Relaxed structures from a DFT study of Ru on Cu's site at the intrinsic stacking fault on (111) in Cu (Fm-3m)

They can include metastable forms and reference structures, such as a clean host or a free molecule. Learned potentials proposed many of the starting structures, and made any amorphous part.

A guest at one site (Cu131Ru), relaxed in r2SCAN:
132
Lattice="7.5852 -4.3793 0 0 8.7586 0 0 0 22.7193" pbc="T T T"
Cu 7.584 -2.919 2.055
Cu 3.791 -0.729 2.054
Cu 6.321 -0.729 2.057
Cu 2.53 1.461 2.055
Cu 5.057 1.459 2.057
Cu 7.584 1.46 2.057
Cu 1.264 3.648 2.054
Cu 3.792 3.65 2.057
Cu 6.323 3.65 2.054
Cu 2.529 5.839 2.057
Cu 5.056 5.838 2.057
Cu 1.264 8.027 2.055
Cu 6.32 -3.649 4.117
Cu 2.529 -1.46 4.117
Cu 5.054 -1.458 4.115
Cu 1.264 0.73 4.11
Cu 3.793 0.73 4.117
Cu 6.321 0.73 4.124
Cu 0 2.92 4.117
Cu 2.529 2.92 4.117
Cu 5.059 2.921 4.115
Cu 1.264 5.106 4.115
Cu 3.793 5.109 4.124
Cu 0 7.298 4.117
Cu 3.789 -2.187 6.185
Cu 6.315 -2.186 6.175
Cu -0.001 0 6.172
Cu 2.529 0 6.172
Cu 5.053 0.002 6.185
Cu 1.264 2.19 6.172
Cu 3.799 2.193 6.175
Cu 6.325 2.192 6.185
Cu 0 4.375 6.185
Cu 2.528 4.375 6.185
Cu 5.061 4.382 6.185
Cu 1.264 6.562 6.175
Cu 5.05 -2.913 8.246
Cu 7.572 -2.912 8.219
Cu 6.312 -0.727 8.246
Cu 2.542 1.467 8.219
Cu 5.064 1.466 8.246
Cu 3.802 3.652 8.246
Cu 0.002 5.83 8.246
Cu 2.526 5.83 8.246
Cu 1.264 8.013 8.219
Cu 3.784 -0.725 8.252
Cu 1.264 3.64 8.252
Cu 6.329 3.654 8.252
Cu 5.042 -1.451 10.319
Cu 7.561 -1.444 10.319
Ru 1.264 0.73 10.31
Cu 3.818 0.743 10.319
Cu 6.321 0.73 10.32
Cu 2.553 2.935 10.319
Cu 5.072 2.928 10.319
Cu 7.584 2.891 10.319
Cu 1.264 5.092 10.319
Cu 3.793 5.109 10.32
Cu 6.295 5.122 10.319
Cu 2.53 7.27 10.319
Cu 5.052 -2.915 12.398
Cu 7.576 -2.914 12.417
Cu 3.787 -0.727 12.393
Cu 6.315 -0.728 12.398
Cu 2.538 1.465 12.417
Cu 5.062 1.464 12.398
Cu 1.264 3.643 12.393
Cu 3.799 3.652 12.398
Cu 6.326 3.653 12.393
Cu 0.001 5.832 12.398
Cu 2.527 5.832 12.398
Cu 1.264 8.018 12.417
Cu 5.054 -1.458 14.46
Cu 7.582 -1.457 14.472
Cu 1.264 0.73 14.467
Cu 3.797 0.731 14.472
Cu 6.321 0.73 14.463
Cu 2.532 2.923 14.472
Cu 5.06 2.921 14.46
Cu 7.584 2.915 14.472
Cu 1.264 5.106 14.46
Cu 3.793 5.109 14.463
Cu 6.316 5.11 14.472
Cu 2.53 7.294 14.472
Cu 3.797 -2.191 16.528
Cu 6.321 -2.19 16.53
Cu 0 0 16.528
Cu 2.529 0 16.528
Cu 5.06 -0.003 16.528
Cu 1.264 2.19 16.528
Cu 3.793 2.19 16.53
Cu 6.317 2.188 16.528
Cu 0.001 4.384 16.528
Cu 2.528 4.384 16.528
Cu 5.053 4.377 16.528
Cu 1.264 6.569 16.53
Cu 1.264 -0.731 18.59
Cu 3.793 -0.73 18.587
Cu 6.323 -0.729 18.591
Cu -0.001 1.46 18.59
Cu 2.529 1.46 18.59
Cu 5.056 1.457 18.591
Cu 7.583 1.461 18.591
Cu 1.264 3.649 18.587
Cu 6.321 3.649 18.587
Cu 3.79 3.65 18.591
Cu 2.53 5.841 18.591
Cu 5.057 5.837 18.591
Cu 5.057 -1.46 20.648
Cu 1.264 0.73 20.649
Cu 5.057 2.919 20.648
Cu 1.264 5.109 20.648
Cu 6.322 -3.65 20.654
Cu 2.529 -1.458 20.654
Cu 3.792 0.729 20.654
Cu 6.321 0.73 20.653
Cu 0.001 2.919 20.654
Cu 2.527 2.919 20.654
Cu 3.793 5.109 20.653
Cu 0 7.3 20.654
Cu 3.794 -2.19 22.713
Cu 6.32 -2.189 22.713
Cu 0.001 0.001 22.714
Cu 2.527 0.001 22.714
Cu 5.057 -0.001 22.713
Cu 1.264 2.189 22.714
Cu 3.793 2.19 22.713
Cu 6.32 2.19 22.713
Cu 0.001 4.381 22.713
Cu 2.528 4.381 22.713
Cu 5.056 4.378 22.713
Cu 1.264 6.568 22.713

A guest at one site (Cu131Ru), relaxed in r2SCAN:
132
Lattice="7.5852 -4.3793 0 0 8.7586 0 0 0 22.7193" pbc="T T T"
Cu 2.528 1.46 2.048
Cu 5.057 -2.92 2.058
Cu 1.264 -0.73 2.054
Cu 3.793 -0.73 2.054
Cu 6.318 -0.728 2.051
Cu 0 1.46 2.054
Cu 5.057 1.46 2.054
Cu 1.264 3.65 2.054
Cu 3.793 3.65 2.054
Cu 6.324 3.651 2.051
Cu 0 5.839 2.058
Cu 2.528 5.836 2.051
Cu 6.324 -3.647 4.119
Cu 5.053 -1.458 4.119
Cu 7.579 -1.456 4.111
Cu 1.264 0.73 4.11
Cu 3.793 0.73 4.11
Cu 6.318 0.732 4.119
Cu 2.528 2.92 4.11
Cu 5.063 2.923 4.111
Cu 1.264 5.105 4.119
Cu 3.793 5.105 4.119
Cu 0.004 7.3 4.119
Cu 2.528 7.292 4.111
Cu 6.315 -2.186 6.182
Cu 0.003 0.002 6.185
Cu 2.528 -0.016 6.16
Cu 5.053 0.002 6.185
Cu 7.579 0.003 6.182
Cu 1.25 2.198 6.16
Cu 3.807 2.198 6.16
Cu 6.327 2.193 6.182
Cu 2.528 4.375 6.185
Cu 5.063 4.383 6.182
Cu 1.264 6.562 6.182
Cu 3.792 6.562 6.182
Ru 2.528 1.46 8.246
Cu 5.057 -2.92 8.251
Cu 7.56 -2.918 8.251
Cu 3.804 -0.752 8.251
Cu 6.319 -0.729 8.251
Cu 5.081 1.461 8.251
Cu 1.251 3.67 8.251
Cu 3.806 3.67 8.251
Cu 6.323 3.651 8.251
Cu 0 5.839 8.251
Cu 2.528 5.837 8.251
Cu 1.253 8.007 8.251
Cu 2.528 -1.459 10.323
Cu 5.061 -1.462 10.324
Cu 1.253 0.724 10.342
Cu 3.803 0.724 10.342
Cu 6.325 0.728 10.324
Cu 0.001 2.919 10.323
Cu 2.528 2.932 10.342
Cu 5.056 2.919 10.323
Cu 7.581 2.917 10.324
Cu 1.264 5.114 10.324
Cu 3.793 5.114 10.324
Cu 6.317 5.107 10.324
Cu 5.057 -2.92 12.397
Cu 7.581 -2.92 12.404
Cu 3.795 -0.733 12.404
Cu 6.322 -0.73 12.393
Cu 2.528 1.46 12.398
Cu 5.061 1.459 12.404
Cu 6.32 3.649 12.393
Cu 1.263 3.653 12.404
Cu 3.794 3.653 12.404
Cu 0 5.839 12.397
Cu 2.528 5.84 12.393
Cu 1.262 8.025 12.404
Cu 5.061 -1.462 14.466
Cu 7.584 -1.459 14.464
Cu 1.265 0.73 14.464
Cu 3.792 0.73 14.464
Cu 6.324 0.727 14.466
Cu 2.528 2.919 14.464
Cu 5.058 2.92 14.464
Cu 7.581 2.918 14.466
Cu 1.265 5.113 14.466
Cu 3.792 5.113 14.466
Cu 6.318 5.107 14.466
Cu 2.528 7.298 14.464
Cu 3.794 -2.188 16.528
Cu 6.322 -2.192 16.528
Cu 0 0 16.523
Cu 2.528 -0.001 16.525
Cu 5.057 0 16.523
Cu 1.263 2.19 16.525
Cu 3.793 2.19 16.525
Cu 6.32 2.187 16.528
Cu 0.002 4.38 16.528
Cu 2.528 4.379 16.523
Cu 5.054 4.38 16.528
Cu 1.263 6.571 16.528
Cu 5.057 -2.92 18.589
Cu 1.264 -0.729 18.589
Cu 3.793 -0.729 18.589
Cu 6.321 -0.73 18.584
Cu 0.001 1.459 18.589
Cu 2.528 1.46 18.585
Cu 5.056 1.459 18.589
Cu 1.265 3.649 18.589
Cu 3.791 3.649 18.589
Cu 6.321 3.65 18.584
Cu 0 5.839 18.589
Cu 2.528 5.839 18.584
Cu 5.058 -1.459 20.649
Cu 7.584 -1.459 20.648
Cu 1.266 0.731 20.649
Cu 3.791 0.731 20.649
Cu 6.321 0.729 20.649
Cu 2.528 2.918 20.649
Cu 5.058 2.92 20.648
Cu 7.584 2.92 20.649
Cu 1.265 5.11 20.649
Cu 3.792 5.11 20.649
Cu 6.321 5.108 20.649
Cu 2.528 7.298 20.648
Cu 3.794 -2.189 22.712
Cu 6.321 -2.191 22.712
Cu 0.001 0.001 22.709
Cu 2.528 -0.001 22.711
Cu 5.056 0.001 22.709
Cu 1.263 2.19 22.711
Cu 3.794 2.19 22.711
Cu 6.321 2.189 22.712
Cu 0.001 4.38 22.712
Cu 2.528 4.378 22.709
Cu 5.056 4.38 22.712
Cu 1.263 6.569 22.712

A guest at one site (Cu131Ru), relaxed in r2SCAN:
132
Lattice="7.5852 -4.3793 0 0 8.7586 0 0 0 22.7193" pbc="T T T"
Cu 5.051 -2.916 2.047
Cu 1.264 -0.73 2.047
Cu 0 1.46 2.047
Cu 2.534 1.463 2.047
Cu 6.321 3.649 2.047
Cu 0 5.832 2.047
Cu 3.79 -0.728 2.055
Cu 6.321 -0.734 2.055
Cu 5.06 1.461 2.055
Cu 1.265 3.646 2.055
Cu 3.796 3.652 2.055
Cu 2.525 5.841 2.055
Cu 6.307 -3.641 4.097
Cu 2.525 -1.458 4.121
Cu 5.05 -1.456 4.118
Cu 1.278 0.738 4.097
Cu 3.799 0.734 4.118
Cu 6.321 0.723 4.118
Cu 0 2.916 4.121
Cu 2.535 2.923 4.118
Cu 5.06 2.921 4.121
Cu 1.264 5.102 4.118
Cu 3.786 5.113 4.118
Cu 0 7.283 4.097
Cu 3.792 -2.189 6.188
Cu 6.308 -2.168 6.187
Ru 0 0 6.186
Cu 2.554 0 6.187
Cu 5.057 0 6.188
Cu 1.277 2.212 6.187
Cu 3.793 2.19 6.188
Cu 6.309 2.167 6.187
Cu 0 4.379 6.188
Cu 2.528 4.379 6.188
Cu 5.031 4.38 6.187
Cu 1.277 6.547 6.187
Cu 5.059 -2.921 8.254
Cu 1.277 -0.737 8.275
Cu 3.798 -0.733 8.256
Cu 6.321 -0.723 8.256
Cu 0 1.475 8.275
Cu 2.526 1.458 8.254
Cu 5.051 1.456 8.256
Cu 3.787 3.646 8.256
Cu 6.308 3.642 8.275
Cu 1.264 3.656 8.256
Cu 0 5.842 8.254
Cu 2.534 5.836 8.256
Cu 6.321 -3.649 10.329
Cu 2.533 -1.462 10.329
Cu 5.06 -1.461 10.323
Cu 1.265 0.73 10.329
Cu 3.79 0.728 10.323
Cu 6.321 0.733 10.323
Cu 0 2.925 10.329
Cu 2.526 2.918 10.323
Cu 5.052 2.917 10.329
Cu 1.264 5.112 10.323
Cu 3.795 5.107 10.323
Cu 0 7.298 10.329
Cu 5.055 -2.919 12.399
Cu 1.264 -0.73 12.397
Cu 3.796 -0.731 12.397
Cu 6.321 -0.726 12.397
Cu 0 1.459 12.397
Cu 2.53 1.461 12.399
Cu 5.054 1.458 12.397
Cu 3.789 3.648 12.397
Cu 6.321 3.65 12.397
Cu 1.264 3.653 12.397
Cu 0 5.837 12.399
Cu 2.531 5.837 12.397
Cu 6.32 -3.649 14.463
Cu 2.528 -1.46 14.459
Cu 5.059 -1.459 14.464
Cu 1.265 0.731 14.463
Cu 3.792 0.727 14.464
Cu 6.319 0.732 14.464
Cu 0 2.919 14.459
Cu 2.526 2.92 14.464
Cu 5.057 2.92 14.459
Cu 1.266 5.111 14.464
Cu 3.793 5.107 14.464
Cu 0 7.298 14.463
Cu 3.792 -2.189 16.52
Cu 6.322 -2.19 16.525
Cu 0 0 16.521
Cu 2.527 -0.001 16.525
Cu 5.057 0 16.526
Cu 1.263 2.189 16.525
Cu 3.793 2.19 16.52
Cu 6.321 2.191 16.525
Cu 0 4.379 16.52
Cu 2.528 4.379 16.526
Cu 5.058 4.378 16.525
Cu 1.264 6.57 16.525
Cu 5.056 -2.919 18.585
Cu 1.263 -0.729 18.585
Cu 3.793 -0.731 18.585
Cu 6.322 -0.729 18.585
Cu 0 1.458 18.585
Cu 2.529 1.46 18.585
Cu 5.055 1.46 18.585
Cu 3.792 3.648 18.585
Cu 1.263 3.65 18.585
Cu 6.322 3.65 18.585
Cu 0 5.838 18.585
Cu 2.53 5.839 18.585
Cu 6.32 -3.649 20.647
Cu 2.527 -1.459 20.645
Cu 5.057 -1.459 20.648
Cu 1.265 0.73 20.647
Cu 3.793 0.729 20.648
Cu 6.32 0.73 20.648
Cu 0 2.918 20.645
Cu 2.528 2.92 20.648
Cu 5.058 2.92 20.645
Cu 1.265 5.109 20.648
Cu 3.792 5.108 20.648
Cu 0 7.298 20.647
Cu 3.79 -2.188 22.705
Cu 6.321 -2.189 22.709
Cu 0 0 22.703
Cu 2.529 0 22.709
Cu 5.057 0 22.713
Cu 1.264 2.19 22.709
Cu 3.795 2.191 22.705
Cu 6.321 2.189 22.709
Cu 0 4.377 22.705
Cu 2.528 4.379 22.713
Cu 5.056 4.379 22.709
Cu 1.264 6.569 22.709

A guest at one site (Cu131Ru), relaxed in r2SCAN:
132
Lattice="7.5852 -4.3793 0 0 8.7586 0 0 0 22.7193" pbc="T T T"
Cu 5.057 -2.92 2.059
Cu 7.56 -2.92 2.059
Cu 3.805 -0.752 2.059
Cu 6.321 -0.73 2.059
Ru 2.528 1.46 2.059
Cu 5.082 1.46 2.059
Cu 6.321 3.649 2.059
Cu 1.252 3.671 2.059
Cu 3.805 3.671 2.059
Cu 0 5.839 2.059
Cu 2.528 5.839 2.059
Cu 1.251 8.007 2.059
Cu 2.528 -1.456 4.125
Cu 5.063 -1.463 4.128
Cu 1.251 0.722 4.149
Cu 3.806 0.722 4.149
Cu 6.327 0.726 4.128
Cu 0.003 2.918 4.125
Cu 2.528 2.935 4.149
Cu 5.054 2.918 4.125
Cu 7.579 2.916 4.128
Cu 1.264 5.116 4.128
Cu 3.792 5.116 4.128
Cu 6.315 5.105 4.128
Cu 3.793 -2.186 6.191
Cu 6.324 -2.192 6.191
Cu 2.528 0 6.199
Cu 5.062 -0.003 6.199
Cu 1.264 2.19 6.199
Cu 3.793 2.19 6.199
Cu 6.318 2.187 6.191
Cu 0.003 4.378 6.191
Cu 2.528 4.386 6.199
Cu 5.053 4.378 6.191
Cu 7.58 4.376 6.199
Cu 1.264 6.573 6.191
Cu 5.057 -2.92 8.251
Cu 1.264 -0.73 8.256
Cu 3.793 -0.73 8.256
Cu 6.323 -0.731 8.259
Cu 0 1.46 8.256
Cu 2.528 1.46 8.261
Cu 5.057 1.46 8.256
Cu 1.264 3.65 8.256
Cu 3.793 3.65 8.256
Cu 6.319 3.648 8.259
Cu 0 5.839 8.251
Cu 2.528 5.842 8.259
Cu 6.321 -3.648 10.321
Cu 2.528 -1.458 10.323
Cu 5.056 -1.461 10.321
Cu 1.263 0.729 10.322
Cu 3.794 0.729 10.322
Cu 6.321 0.731 10.321
Cu 0.001 2.919 10.323
Cu 2.528 2.921 10.322
Cu 5.055 2.919 10.323
Cu 1.263 5.109 10.321
Cu 3.794 5.109 10.321
Cu 0.001 7.298 10.321
Cu 5.057 -2.92 12.394
Cu 1.264 -0.729 12.395
Cu 3.793 -0.729 12.395
Cu 6.32 -0.729 12.389
Cu 0 1.459 12.395
Cu 2.528 1.46 12.391
Cu 5.056 1.459 12.395
Cu 1.265 3.649 12.395
Cu 3.792 3.649 12.395
Cu 6.322 3.65 12.389
Cu 0 5.839 12.394
Cu 2.528 5.838 12.389
Cu 5.058 -1.46 14.458
Cu 7.584 -1.459 14.458
Cu 1.265 0.731 14.459
Cu 3.791 0.731 14.459
Cu 6.322 0.729 14.458
Cu 2.528 2.918 14.459
Cu 5.058 2.92 14.458
Cu 7.584 2.92 14.458
Cu 1.265 5.11 14.458
Cu 3.792 5.11 14.458
Cu 6.32 5.108 14.458
Cu 2.528 7.298 14.458
Cu 3.794 -2.189 16.52
Cu 6.321 -2.191 16.52
Cu 0.001 0.001 16.517
Cu 2.528 -0.001 16.519
Cu 5.056 0.001 16.517
Cu 1.263 2.19 16.519
Cu 3.794 2.19 16.519
Cu 6.321 2.189 16.52
Cu 0.001 4.38 16.52
Cu 2.528 4.378 16.517
Cu 5.056 4.38 16.52
Cu 1.263 6.569 16.52
Cu 5.057 -2.92 18.585
Cu 1.264 -0.73 18.581
Cu 3.793 -0.73 18.581
Cu 6.319 -0.729 18.578
Cu 0 1.46 18.581
Cu 2.528 1.46 18.576
Cu 5.057 1.46 18.581
Cu 1.264 3.65 18.581
Cu 3.793 3.65 18.581
Cu 6.323 3.651 18.578
Cu 0 5.839 18.585
Cu 2.528 5.837 18.578
Cu 6.324 -3.647 20.646
Cu 5.053 -1.458 20.646
Cu 7.58 -1.457 20.639
Cu 1.264 0.73 20.639
Cu 3.793 0.73 20.639
Cu 6.318 0.732 20.646
Cu 2.528 2.92 20.639
Cu 5.062 2.923 20.639
Cu 1.264 5.105 20.646
Cu 3.793 5.105 20.646
Cu 0.003 7.3 20.646
Cu 2.528 7.292 20.639
Cu 6.315 -2.186 22.709
Cu 0.003 0.002 22.712
Cu 2.528 -0.016 22.689
Cu 5.053 0.002 22.712
Cu 7.579 0.003 22.709
Cu 1.251 2.198 22.689
Cu 3.806 2.198 22.689
Cu 6.327 2.193 22.709
Cu 2.528 4.375 22.712
Cu 5.063 4.383 22.709
Cu 1.264 6.562 22.709
Cu 3.792 6.562 22.709

A guest at one site (Cu131Ru), relaxed in r2SCAN:
132
Lattice="7.5852 -4.3793 0 0 8.7586 0 0 0 22.7193" pbc="T T T"
Cu 5.06 -2.921 2.062
Cu 1.278 -0.738 2.085
Cu 3.799 -0.734 2.065
Cu 6.321 -0.723 2.065
Cu 0 1.476 2.085
Cu 2.525 1.458 2.062
Cu 5.051 1.456 2.065
Cu 3.787 3.646 2.065
Cu 6.307 3.642 2.085
Cu 1.264 3.656 2.065
Cu 0 5.843 2.062
Cu 2.535 5.836 2.065
Cu 6.321 -3.649 4.135
Cu 2.534 -1.463 4.135
Cu 5.06 -1.461 4.127
Cu 1.264 0.73 4.135
Cu 3.79 0.728 4.127
Cu 6.321 0.734 4.127
Cu 0 2.926 4.135
Cu 2.525 2.918 4.127
Cu 5.051 2.916 4.135
Cu 1.265 5.113 4.127
Cu 3.796 5.107 4.127
Cu 0 7.299 4.135
Cu 3.795 -2.191 6.196
Cu 6.321 -2.189 6.192
Cu 0 0 6.198
Cu 2.529 0 6.192
Cu 5.057 0 6.188
Cu 1.264 2.19 6.192
Cu 3.79 2.188 6.196
Cu 6.321 2.189 6.192
Cu 0 4.382 6.196
Cu 2.528 4.379 6.188
Cu 5.057 4.379 6.192
Cu 1.264 6.569 6.192
Cu 5.058 -2.92 8.256
Cu 1.265 -0.73 8.254
Cu 3.793 -0.729 8.253
Cu 6.32 -0.73 8.253
Cu 0 1.461 8.254
Cu 2.527 1.459 8.256
Cu 5.057 1.459 8.253
Cu 1.265 3.649 8.253
Cu 6.32 3.649 8.254
Cu 3.792 3.65 8.253
Cu 0 5.841 8.256
Cu 2.528 5.838 8.253
Cu 6.322 -3.65 10.319
Cu 2.529 -1.46 10.319
Cu 5.056 -1.46 10.319
Cu 1.263 0.729 10.319
Cu 3.793 0.731 10.319
Cu 6.322 0.729 10.319
Cu 0 2.92 10.319
Cu 2.529 2.919 10.319
Cu 5.056 2.919 10.319
Cu 1.264 5.108 10.319
Cu 3.792 5.11 10.319
Cu 0 7.3 10.319
Cu 5.056 -2.919 12.39
Cu 1.263 -0.729 12.39
Cu 3.793 -0.731 12.39
Cu 6.322 -0.729 12.39
Cu 0 1.459 12.39
Cu 2.529 1.46 12.39
Cu 5.056 1.46 12.39
Cu 3.792 3.649 12.39
Cu 6.322 3.65 12.39
Cu 1.264 3.65 12.39
Cu 0 5.838 12.39
Cu 2.529 5.839 12.39
Cu 6.32 -3.649 14.456
Cu 2.527 -1.459 14.454
Cu 5.057 -1.459 14.457
Cu 1.265 0.73 14.456
Cu 3.793 0.729 14.457
Cu 6.32 0.73 14.457
Cu 0 2.918 14.454
Cu 2.528 2.92 14.457
Cu 5.058 2.92 14.454
Cu 1.265 5.109 14.457
Cu 3.792 5.108 14.457
Cu 0 7.298 14.456
Cu 3.79 -2.188 16.514
Cu 6.321 -2.189 16.517
Cu 0 0 16.512
Cu 2.529 0 16.517
Cu 5.057 0 16.522
Cu 1.264 2.19 16.517
Cu 3.795 2.191 16.514
Cu 6.321 2.189 16.517
Cu 0 4.377 16.514
Cu 2.528 4.379 16.522
Cu 5.057 4.379 16.517
Cu 1.264 6.569 16.517
Cu 5.051 -2.916 18.575
Cu 1.264 -0.73 18.575
Cu 3.79 -0.728 18.582
Cu 6.321 -0.734 18.582
Cu 0 1.46 18.575
Cu 2.534 1.463 18.575
Cu 5.06 1.461 18.582
Cu 1.265 3.646 18.582
Cu 6.321 3.649 18.575
Cu 3.796 3.652 18.582
Cu 0 5.833 18.575
Cu 2.525 5.841 18.582
Cu 6.307 -3.642 20.625
Cu 2.525 -1.458 20.648
Cu 5.051 -1.456 20.645
Cu 1.278 0.738 20.625
Cu 3.799 0.734 20.645
Cu 6.321 0.723 20.645
Cu 0 2.916 20.648
Cu 2.535 2.923 20.645
Cu 5.06 2.921 20.648
Cu 1.264 5.102 20.645
Cu 3.787 5.113 20.645
Cu 0 7.283 20.625
Cu 3.793 -2.19 22.714
Cu 6.308 -2.168 22.714
Ru 0 0 22.714
Cu 2.554 0 22.714
Cu 5.057 0 22.714
Cu 1.277 2.212 22.714
Cu 3.793 2.19 22.714
Cu 6.308 2.168 22.714
Cu 0 4.379 22.714
Cu 2.528 4.379 22.714
Cu 5.031 4.379 22.714
Cu 1.277 6.547 22.714
